Relaxed structures: P63/mmc C(0001) on Pnma Zr3N4(100)

14 cells of C(0001) on 2 of Zr3N4(100), with [5-4-10] along [010]; the film is strained by +0.9% and −3.9% in the plane and −0.1% along its normal. The learned potential PET-MAD placed the film on the substrate, for up to three pairs of terminations. DFT then relaxed up to 6 Å on each side of the interface, with the rest of the substrate held and the rest of the film rigid, and the same atoms of each slab alone.

The interface (C112N80Zr60), relaxed in r2SCAN+rVV10:
252
Lattice="6.5588 0 0 0 10.8134 0 0 0 50.4" pbc="T T F"
N 0.824 2.45 6.515
N 4.103 2.45 6.515
Zr 2.46 3.729 6.782
Zr 5.739 3.729 6.782
N 0.824 5.266 7.489
N 4.104 5.266 7.489
Zr 2.45 0.949 7.722
Zr 5.729 0.949 7.722
N 0.811 10.53 7.735
N 4.09 10.53 7.735
Zr 2.459 6.614 8.363
Zr 5.739 6.614 8.363
N 2.463 2.999 8.759
N 5.742 2.999 8.759
N 0.821 7.79 8.942
N 4.1 7.79 8.942
Zr 0.823 4.029 9.582
Zr 4.102 4.029 9.582
Zr 0.815 9.835 9.684
Zr 4.094 9.835 9.684
N 2.453 0.337 9.811
N 5.733 0.337 9.811
N 2.46 5.618 10.198
N 5.739 5.618 10.198
Zr 0.818 7.105 11.142
Zr 4.098 7.105 11.142
N 2.459 8.489 11.175
N 5.739 8.489 11.175
N 0.822 3.067 11.421
N 4.101 3.067 11.421
Zr 2.461 1.533 11.518
Zr 5.74 1.533 11.518
N 0.82 0.197 12.341
N 4.099 0.197 12.341
Zr 2.46 4.395 12.694
Zr 5.739 4.395 12.694
N 0.82 5.709 12.736
N 4.099 5.709 12.736
Zr 2.46 9.468 13.067
Zr 5.739 9.468 13.067
N 2.46 2.443 13.692
N 5.739 2.443 13.692
N 0.82 8.371 13.791
N 4.099 8.371 13.791
Zr 0.82 1.345 14.416
Zr 4.099 1.345 14.416
N 2.46 5.105 14.746
N 5.739 5.105 14.746
Zr 0.82 6.418 14.788
Zr 4.099 6.418 14.788
N 2.46 10.616 15.142
N 5.739 10.616 15.142
Zr 0.82 9.216 16.001
Zr 4.099 9.216 16.001
N 2.46 7.728 16.054
N 5.739 7.728 16.054
N 0.82 2.321 16.311
N 4.099 2.321 16.311
Zr 2.46 3.809 16.363
Zr 5.739 3.809 16.363
N 0.82 5.21 17.223
N 4.099 5.21 17.223
Zr 2.46 1.012 17.577
Zr 5.739 1.012 17.577
N 0.82 10.511 17.619
N 4.099 10.511 17.619
Zr 2.46 6.752 17.949
Zr 5.739 6.752 17.949
N 2.46 2.964 18.574
N 5.739 2.964 18.574
N 0.82 7.849 18.673
N 4.099 7.849 18.673
Zr 0.82 4.061 19.298
Zr 4.099 4.061 19.298
N 2.46 0.302 19.628
N 5.739 0.302 19.628
Zr 0.82 9.802 19.67
Zr 4.099 9.802 19.67
N 2.46 5.604 20.024
N 5.739 5.604 20.024
Zr 0.82 7.004 20.884
Zr 4.099 7.004 20.884
N 2.46 8.492 20.936
N 5.739 8.492 20.936
Zr 2.46 1.597 21.245
Zr 5.739 1.597 21.245
N 0.82 3.086 21.193
N 4.099 3.086 21.193
N 0.82 0.197 22.105
N 4.099 0.197 22.105
Zr 2.46 4.395 22.459
Zr 5.739 4.395 22.459
N 0.82 5.709 22.501
N 4.099 5.709 22.501
Zr 2.46 9.468 22.831
Zr 5.739 9.468 22.831
N 2.46 2.443 23.456
N 5.739 2.443 23.456
N 0.82 8.371 23.555
N 4.099 8.371 23.555
Zr 0.82 1.345 24.18
Zr 4.099 1.345 24.18
N 2.46 5.105 24.511
N 5.739 5.105 24.511
Zr 0.82 6.418 24.552
Zr 4.099 6.418 24.552
N 2.46 10.616 24.906
N 5.739 10.616 24.906
N 2.457 7.747 25.805
N 5.734 7.747 25.805
Zr 0.817 9.267 25.772
Zr 4.098 9.271 25.768
N 0.817 2.329 26.062
N 4.097 2.328 26.063
Zr 2.457 3.719 26.078
Zr 5.736 3.718 26.077
N 0.816 5.208 27.01
N 4.094 5.207 27.009
N 0.836 10.518 27.43
N 4.115 10.514 27.431
Zr 2.474 1.009 27.546
Zr 5.752 1.008 27.547
Zr 2.448 6.788 27.665
Zr 5.729 6.788 27.668
N 2.455 3.028 28.299
N 5.735 3.027 28.299
N 0.808 7.843 28.43
N 4.087 7.837 28.442
Zr 0.817 4.207 28.871
Zr 4.098 4.205 28.868
N 2.478 0.298 29.517
N 5.758 0.294 29.518
Zr 0.841 9.884 29.489
Zr 4.117 9.884 29.493
N 2.451 5.574 29.698
N 5.73 5.574 29.687
Zr 0.793 7.085 30.465
Zr 4.067 7.082 30.464
N 2.437 8.37 30.692
N 5.72 8.362 30.703
C 4.042 2.317 32.733
C 2.642 2.576 32.719
C 6.385 3.105 32.703
C 4.985 3.366 32.719
C 0.301 1.791 32.809
C 2.167 3.892 32.79
C 0.768 4.15 32.818
C 1.7 1.536 32.857
C 4.517 1.021 32.974
C 4.51 4.666 32.95
C 3.111 4.916 33.023
C 5.916 0.772 33.051
C 0.294 5.433 33.136
C 2.174 0.264 33.192
C 5.451 5.679 33.237
C 3.575 0.015 33.269
C 2.64 6.186 33.377
C 1.237 6.442 33.432
C 6.39 10.325 33.428
C 1.231 10.076 33.494
C 4.98 6.95 33.604
C 3.58 7.206 33.646
C 4.051 9.559 33.618
C 0.762 7.734 33.71
C 3.104 8.522 33.744
C 1.707 8.78 33.724
C 5.449 9.305 33.678
C 5.923 7.99 33.757
C 5.207 2.486 36.239
C 3.809 2.74 36.224
C 0.993 3.27 36.224
C 6.153 3.525 36.239
C 2.863 1.708 36.338
C 1.465 1.961 36.298
C 3.333 4.049 36.296
C 1.936 4.305 36.336
C 5.683 1.193 36.438
C 5.675 4.819 36.435
C 0.522 0.939 36.496
C 4.277 5.071 36.494
C 3.343 0.43 36.614
C 1.457 5.583 36.611
C 4.741 0.18 36.676
C 0.058 5.833 36.672
C 3.802 6.345 36.789
C 2.404 6.594 36.841
C 2.398 10.231 36.842
C 0.999 10.479 36.789
C 6.145 7.116 36.933
C 5.214 9.709 36.931
C 4.747 7.369 36.968
C 1.929 7.891 37.015
C 0.532 8.15 37.03
C 4.268 8.675 37.028
C 2.87 8.933 37.016
C 0.053 9.457 36.966
C 3.384 0.367 40.132
C 1.988 0.618 40.132
C 5.726 1.139 40.132
C 4.33 1.39 40.132
C 1.51 1.912 40.132
C 0.114 2.163 40.132
C 3.853 2.684 40.132
C 2.456 2.935 40.132
C 6.195 3.456 40.132
C 4.798 3.708 40.132
C 1.979 4.229 40.132
C 0.582 4.48 40.132
C 4.321 5.001 40.132
C 2.924 5.252 40.132
C 0.105 5.774 40.132
C 5.267 6.025 40.132
C 2.447 6.546 40.132
C 1.05 6.797 40.132
C 4.79 7.318 40.132
C 3.393 7.569 40.132
C 0.573 8.091 40.132
C 5.735 8.342 40.132
C 2.916 8.863 40.132
C 1.519 9.114 40.132
C 5.258 9.635 40.132
C 3.861 9.887 40.132
C 1.042 10.408 40.132
C 6.204 10.659 40.132
C 4.703 0.17 43.702
C 3.307 0.421 43.702
C 0.487 0.943 43.702
C 5.649 1.194 43.702
C 2.829 1.715 43.702
C 1.433 1.966 43.702
C 5.172 2.487 43.702
C 3.775 2.738 43.702
C 0.955 3.26 43.702
C 6.118 3.511 43.702
C 3.298 4.032 43.702
C 1.901 4.283 43.702
C 5.64 4.804 43.702
C 4.244 5.056 43.702
C 1.424 5.577 43.702
C 0.027 5.828 43.702
C 3.766 6.349 43.702
C 2.37 6.6 43.702
C 6.109 7.122 43.702
C 4.712 7.373 43.702
C 1.892 7.894 43.702
C 0.496 8.145 43.702
C 4.235 8.666 43.702
C 2.838 8.918 43.702
C 0.018 9.439 43.702
C 5.181 9.69 43.702
C 2.361 10.211 43.702
C 0.964 10.462 43.702

The interface (C112N80Zr60), relaxed in r2SCAN+rVV10:
252
Lattice="6.5588 0 0 0 10.8134 0 0 0 51.2" pbc="T T F"
N 2.456 7.894 6.786
N 5.735 7.894 6.786
Zr 0.817 8.92 7.258
Zr 4.096 8.92 7.258
N 0.836 0.218 7.639
N 4.116 0.218 7.639
N 0.819 5.283 8.213
N 4.099 5.283 8.213
Zr 2.474 1.109 8.459
Zr 5.753 1.109 8.459
Zr 2.458 6.509 8.46
Zr 5.738 6.509 8.46
N 0.817 8.097 9.198
N 4.097 8.097 9.198
N 2.455 2.812 9.546
N 5.734 2.812 9.546
Zr 0.815 4.086 9.89
Zr 4.094 4.086 9.89
N 2.468 0.166 10.263
N 5.747 0.166 10.263
Zr 0.829 9.7 10.551
Zr 4.108 9.7 10.551
N 2.457 5.658 10.693
N 5.736 5.658 10.693
Zr 0.816 6.895 11.528
Zr 4.095 6.895 11.528
N 2.458 8.456 11.638
N 5.737 8.456 11.638
Zr 2.46 1.676 11.871
Zr 5.74 1.676 11.871
N 0.819 3.135 11.936
N 4.098 3.135 11.936
N 0.82 0.197 12.787
N 4.099 0.197 12.787
Zr 2.46 4.395 13.141
Zr 5.739 4.395 13.141
N 0.82 5.709 13.183
N 4.099 5.709 13.183
Zr 2.46 9.468 13.513
Zr 5.739 9.468 13.513
N 2.46 2.443 14.138
N 5.739 2.443 14.138
N 0.82 8.371 14.238
N 4.099 8.371 14.238
Zr 0.82 1.345 14.862
Zr 4.099 1.345 14.862
N 2.46 5.105 15.193
N 5.739 5.105 15.193
Zr 0.82 6.418 15.235
Zr 4.099 6.418 15.235
N 2.46 10.616 15.588
N 5.739 10.616 15.588
Zr 0.82 9.216 16.448
Zr 4.099 9.216 16.448
N 2.46 7.728 16.5
N 5.739 7.728 16.5
N 0.82 2.321 16.758
N 4.099 2.321 16.758
Zr 2.46 3.809 16.81
Zr 5.739 3.809 16.81
N 0.82 5.21 17.669
N 4.099 5.21 17.669
Zr 2.46 1.012 18.023
Zr 5.739 1.012 18.023
N 0.82 10.511 18.065
N 4.099 10.511 18.065
Zr 2.46 6.752 18.396
Zr 5.739 6.752 18.396
N 2.46 2.964 19.02
N 5.739 2.964 19.02
N 0.82 7.849 19.12
N 4.099 7.849 19.12
Zr 0.82 4.061 19.745
Zr 4.099 4.061 19.745
N 2.46 0.302 20.075
N 5.739 0.302 20.075
Zr 0.82 9.802 20.117
Zr 4.099 9.802 20.117
N 2.46 5.604 20.471
N 5.739 5.604 20.471
Zr 0.82 7.004 21.33
Zr 4.099 7.004 21.33
N 2.46 8.492 21.383
N 5.739 8.492 21.383
N 0.82 3.086 21.64
N 4.099 3.086 21.64
Zr 2.46 1.597 21.692
Zr 5.739 1.597 21.692
N 0.82 0.197 22.552
N 4.099 0.197 22.552
Zr 2.46 4.395 22.906
Zr 5.739 4.395 22.906
N 0.82 5.709 22.947
N 4.099 5.709 22.947
Zr 2.46 9.468 23.278
Zr 5.739 9.468 23.278
N 2.46 2.443 23.903
N 5.739 2.443 23.903
N 0.82 8.371 24.002
N 4.099 8.371 24.002
Zr 0.82 1.345 24.627
Zr 4.099 1.345 24.627
N 2.46 5.105 24.957
N 5.739 5.105 24.957
Zr 0.82 6.418 24.999
Zr 4.099 6.418 24.999
N 2.46 10.616 25.353
N 5.739 10.616 25.353
N 2.46 7.7 26.215
N 5.739 7.701 26.215
Zr 0.821 9.146 26.275
Zr 4.1 9.146 26.274
N 0.821 2.349 26.505
N 4.1 2.35 26.504
Zr 2.46 3.912 26.598
Zr 5.739 3.912 26.599
N 0.82 5.162 27.422
N 4.1 5.162 27.422
Zr 2.461 1.101 27.597
Zr 5.742 1.101 27.596
N 0.822 10.639 27.866
N 4.101 10.64 27.862
Zr 2.46 6.735 28.254
Zr 5.74 6.735 28.254
N 0.821 7.979 28.63
N 4.1 7.98 28.629
N 2.461 2.707 28.935
N 5.739 2.709 28.934
Zr 0.82 4.303 29.686
Zr 4.101 4.304 29.689
Zr 0.824 9.703 29.683
Zr 4.103 9.706 29.677
N 2.46 5.516 29.926
N 5.74 5.517 29.925
N 2.464 10.614 30.462
N 5.743 10.613 30.46
Zr 2.461 1.887 30.855
Zr 5.74 1.887 30.855
N 0.82 2.929 31.34
N 4.101 2.93 31.344
C 4.332 7.366 33.339
C 2.934 7.624 33.314
C 0.116 8.157 33.288
C 5.275 8.415 33.304
C 0.591 6.843 33.411
C 2.457 8.94 33.365
C 1.058 9.204 33.393
C 1.989 6.588 33.471
C 4.797 9.716 33.507
C 4.81 6.076 33.599
C 3.399 9.969 33.576
C 6.21 5.825 33.671
C 0.583 10.487 33.694
C 2.466 5.322 33.831
C 5.741 10.731 33.774
C 2.93 0.429 33.926
C 3.866 5.075 33.907
C 1.528 0.679 33.995
C 0.126 4.567 34.046
C 5.275 1.192 34.12
C 1.524 4.315 34.118
C 3.874 1.445 34.19
C 4.342 3.802 34.23
C 1.059 1.968 34.278
C 6.218 2.227 34.298
C 3.402 2.758 34.335
C 2.004 3.014 34.325
C 5.739 3.546 34.266
C 5.477 7.769 36.817
C 4.079 8.025 36.802
C 1.26 8.555 36.811
C 6.421 8.808 36.825
C 3.135 6.992 36.906
C 1.737 7.247 36.868
C 3.605 9.334 36.888
C 2.207 9.585 36.931
C 5.957 6.475 37.004
C 5.949 10.104 37.029
C 0.796 6.223 37.056
C 4.55 10.354 37.091
C 1.734 0.051 37.206
C 5.014 5.463 37.24
C 3.615 5.713 37.177
C 0.336 0.301 37.267
C 4.077 0.815 37.383
C 2.679 1.065 37.431
C 2.673 4.697 37.411
C 1.275 4.95 37.352
C 6.42 1.585 37.519
C 0.33 3.928 37.538
C 5.491 4.181 37.499
C 5.022 1.84 37.551
C 2.203 2.363 37.597
C 0.806 2.621 37.608
C 4.546 3.147 37.601
C 3.148 3.401 37.592
C 0.398 0.239 40.709
C 5.561 0.49 40.709
C 2.741 1.012 40.709
C 1.344 1.263 40.709
C 5.083 1.784 40.709
C 3.687 2.035 40.709
C 0.867 2.556 40.709
C 6.029 2.808 40.709
C 3.209 3.329 40.709
C 1.813 3.58 40.709
C 5.552 4.101 40.709
C 4.155 4.352 40.709
C 1.335 4.873 40.709
C 6.498 5.125 40.709
C 3.678 5.646 40.709
C 2.281 5.897 40.709
C 6.02 6.418 40.709
C 4.624 6.67 40.709
C 1.804 7.191 40.709
C 0.407 7.442 40.709
C 4.146 7.963 40.709
C 2.75 8.214 40.709
C 6.489 8.735 40.709
C 5.092 8.987 40.709
C 2.272 9.508 40.709
C 0.876 9.759 40.709
C 4.615 10.28 40.709
C 3.218 10.531 40.709
C 1.718 0.043 44.278
C 0.321 0.294 44.279
C 4.06 0.815 44.278
C 2.664 1.066 44.279
C 6.403 1.587 44.278
C 5.006 1.838 44.279
C 2.186 2.36 44.278
C 0.79 2.611 44.279
C 4.529 3.132 44.278
C 3.132 3.383 44.279
C 0.312 3.905 44.278
C 5.475 4.156 44.279
C 2.655 4.677 44.278
C 1.258 4.928 44.279
C 4.997 5.449 44.278
C 3.601 5.7 44.279
C 0.781 6.222 44.278
C 5.943 6.473 44.279
C 3.123 6.994 44.278
C 1.727 7.245 44.279
C 5.466 7.766 44.278
C 4.069 8.018 44.279
C 1.249 8.539 44.278
C 6.412 8.79 44.279
C 3.592 9.311 44.278
C 2.195 9.562 44.279
C 5.934 10.084 44.278
C 4.538 10.335 44.279

The interface (C112N80Zr60), relaxed in r2SCAN+rVV10:
252
Lattice="6.5588 0 0 0 10.8134 0 0 0 50.4" pbc="T T F"
N 2.455 2.874 6.862
N 5.735 2.874 6.862
Zr 0.815 4.011 7.155
Zr 4.094 4.011 7.155
N 2.459 0.193 7.284
N 5.738 0.193 7.284
N 2.459 5.668 7.794
N 5.738 5.668 7.794
Zr 0.818 9.987 7.866
Zr 4.097 9.987 7.866
Zr 0.816 6.855 8.593
Zr 4.096 6.855 8.593
N 2.461 8.454 8.634
N 5.741 8.454 8.634
Zr 2.457 1.744 8.702
Zr 5.736 1.744 8.702
N 0.817 3.204 9.05
N 4.097 3.204 9.05
N 0.817 0.17 9.732
N 4.097 0.17 9.732
Zr 2.459 4.372 10.253
Zr 5.738 4.372 10.253
N 0.819 5.771 10.265
N 4.099 5.771 10.265
Zr 2.46 9.453 10.622
Zr 5.74 9.453 10.622
N 2.458 2.429 11.196
N 5.737 2.429 11.196
N 0.821 8.397 11.34
N 4.1 8.397 11.34
Zr 0.82 1.345 11.917
Zr 4.099 1.345 11.917
N 2.46 5.105 12.247
N 5.739 5.105 12.247
Zr 0.82 6.418 12.289
Zr 4.099 6.418 12.289
N 2.46 10.616 12.643
N 5.739 10.616 12.643
Zr 0.82 9.216 13.503
Zr 4.099 9.216 13.503
N 2.46 7.728 13.555
N 5.739 7.728 13.555
N 0.82 2.321 13.812
N 4.099 2.321 13.812
Zr 2.46 3.809 13.864
Zr 5.739 3.809 13.864
N 0.82 5.21 14.724
N 4.099 5.21 14.724
Zr 2.46 1.012 15.078
Zr 5.739 1.012 15.078
N 0.82 10.511 15.12
N 4.099 10.511 15.12
Zr 2.46 6.752 15.45
Zr 5.739 6.752 15.45
N 2.46 2.964 16.075
N 5.739 2.964 16.075
N 0.82 7.849 16.174
N 4.099 7.849 16.174
Zr 0.82 4.061 16.799
Zr 4.099 4.061 16.799
N 2.46 0.302 17.13
N 5.739 0.302 17.13
Zr 0.82 9.802 17.171
Zr 4.099 9.802 17.171
N 2.46 5.604 17.525
N 5.739 5.604 17.525
Zr 0.82 7.004 18.385
Zr 4.099 7.004 18.385
N 2.46 8.492 18.437
N 5.739 8.492 18.437
Zr 2.46 1.597 18.747
Zr 5.739 1.597 18.747
N 0.82 3.086 18.694
N 4.099 3.086 18.694
N 0.82 0.197 19.606
N 4.099 0.197 19.606
Zr 2.46 4.395 19.96
Zr 5.739 4.395 19.96
N 0.82 5.709 20.002
N 4.099 5.709 20.002
Zr 2.46 9.468 20.332
Zr 5.739 9.468 20.332
N 2.46 2.443 20.957
N 5.739 2.443 20.957
N 0.82 8.371 21.056
N 4.099 8.371 21.056
Zr 0.82 1.345 21.681
Zr 4.099 1.345 21.681
N 2.46 5.105 22.012
N 5.739 5.105 22.012
Zr 0.82 6.418 22.054
Zr 4.099 6.418 22.054
N 2.46 10.616 22.407
N 5.739 10.616 22.407
N 2.46 7.728 23.319
N 5.739 7.728 23.319
Zr 0.82 9.216 23.267
Zr 4.099 9.216 23.267
N 0.82 2.321 23.576
N 4.099 2.321 23.576
Zr 2.46 3.809 23.629
Zr 5.739 3.809 23.629
N 0.82 5.21 24.488
N 4.099 5.21 24.488
Zr 2.46 1.012 24.842
Zr 5.739 1.012 24.842
N 0.82 10.511 24.884
N 4.099 10.511 24.884
Zr 2.459 6.795 25.255
Zr 5.739 6.794 25.257
N 2.461 2.987 25.822
N 5.739 2.986 25.824
N 0.82 7.873 25.902
N 4.099 7.873 25.901
Zr 0.82 4.049 26.531
Zr 4.1 4.051 26.529
N 2.461 0.344 26.839
N 5.738 0.342 26.838
Zr 0.821 9.787 26.906
Zr 4.099 9.786 26.904
N 2.46 5.556 27.422
N 5.739 5.556 27.42
N 2.46 8.579 28.084
N 5.741 8.58 28.086
Zr 2.46 1.443 28.498
Zr 5.741 1.443 28.494
N 0.821 3.05 28.523
N 4.1 3.05 28.531
Zr 0.821 7.139 28.465
Zr 4.101 7.139 28.463
N 0.82 0.218 29.226
N 4.1 0.218 29.234
Zr 2.459 4.544 29.305
Zr 5.738 4.542 29.31
N 0.82 5.591 29.855
N 4.101 5.592 29.855
Zr 2.466 9.436 29.967
Zr 5.74 9.436 29.967
N 0.823 8.297 30.29
N 4.101 8.292 30.285
C 2.537 1.889 32.395
C 3.935 2.149 32.388
C 0.192 2.677 32.357
C 1.592 2.938 32.374
C 4.408 3.464 32.449
C 4.878 1.112 32.541
C 6.277 1.365 32.486
C 5.809 3.725 32.471
C 2.062 0.593 32.643
C 2.065 4.24 32.604
C 0.662 0.347 32.733
C 3.465 4.488 32.677
C 6.281 5.005 32.796
C 1.121 5.252 32.877
C 3.002 10.395 32.931
C 4.405 10.648 32.864
C 3.938 5.757 33.02
C 5.336 6.006 33.082
C 0.191 9.895 33.102
C 1.598 6.52 33.208
C 5.348 9.64 33.155
C 2.997 6.773 33.258
C 5.816 7.294 33.33
C 1.129 8.866 33.321
C 2.527 9.117 33.259
C 0.655 7.552 33.362
C 3.475 8.08 33.363
C 4.872 8.336 33.353
C 3.709 1.481 35.934
C 5.106 1.735 35.902
C 1.365 2.26 35.862
C 2.763 2.517 35.859
C 5.582 3.044 35.879
C 0.42 3.299 35.904
C 0.889 0.96 36.019
C 3.238 3.821 35.98
C 4.636 4.073 36.026
C 6.05 0.709 36.072
C 0.896 4.588 36.134
C 3.232 0.197 36.184
C 2.295 4.84 36.194
C 1.834 10.761 36.245
C 5.112 5.35 36.31
C 6.51 5.6 36.371
C 4.176 9.996 36.418
C 5.573 10.249 36.363
C 2.772 6.116 36.477
C 4.169 6.369 36.522
C 1.356 9.484 36.519
C 0.429 6.888 36.597
C 1.826 7.144 36.625
C 2.301 8.452 36.644
C 3.699 8.705 36.621
C 6.518 9.229 36.56
C 4.646 7.67 36.656
C 6.043 7.925 36.66
C 4.723 0.51 39.758
C 6.119 0.762 39.758
C 2.38 1.283 39.758
C 3.777 1.534 39.758
C 0.038 2.055 39.758
C 1.435 2.306 39.758
C 4.254 2.828 39.758
C 5.651 3.079 39.758
C 1.912 3.6 39.758
C 3.309 3.851 39.758
C 6.128 4.372 39.758
C 0.966 4.624 39.758
C 3.786 5.145 39.758
C 5.182 5.396 39.758
C 1.443 5.917 39.758
C 2.84 6.168 39.758
C 5.66 6.69 39.758
C 0.497 6.941 39.758
C 3.317 7.462 39.758
C 4.714 7.713 39.758
C 0.975 8.234 39.758
C 2.372 8.486 39.758
C 5.191 9.007 39.758
C 0.029 9.258 39.758
C 2.849 9.779 39.758
C 4.245 10.03 39.758
C 0.506 10.552 39.758
C 1.903 10.803 39.758
C 3.222 0.186 43.327
C 6.042 0.707 43.328
C 0.88 0.958 43.327
C 3.7 1.48 43.328
C 5.096 1.731 43.327
C 1.357 2.252 43.328
C 2.754 2.503 43.327
C 5.574 3.024 43.328
C 0.411 3.275 43.327
C 3.231 3.797 43.328
C 4.628 4.048 43.327
C 0.889 4.569 43.328
C 2.285 4.82 43.327
C 5.105 5.341 43.328
C 6.502 5.593 43.327
C 2.763 6.114 43.328
C 4.159 6.365 43.327
C 0.42 6.886 43.328
C 1.817 7.137 43.327
C 4.637 7.659 43.328
C 6.033 7.91 43.327
C 2.294 8.431 43.328
C 3.691 8.682 43.327
C 6.511 9.203 43.328
C 1.348 9.454 43.327
C 4.168 9.976 43.328
C 5.565 10.227 43.327
C 1.826 10.748 43.328
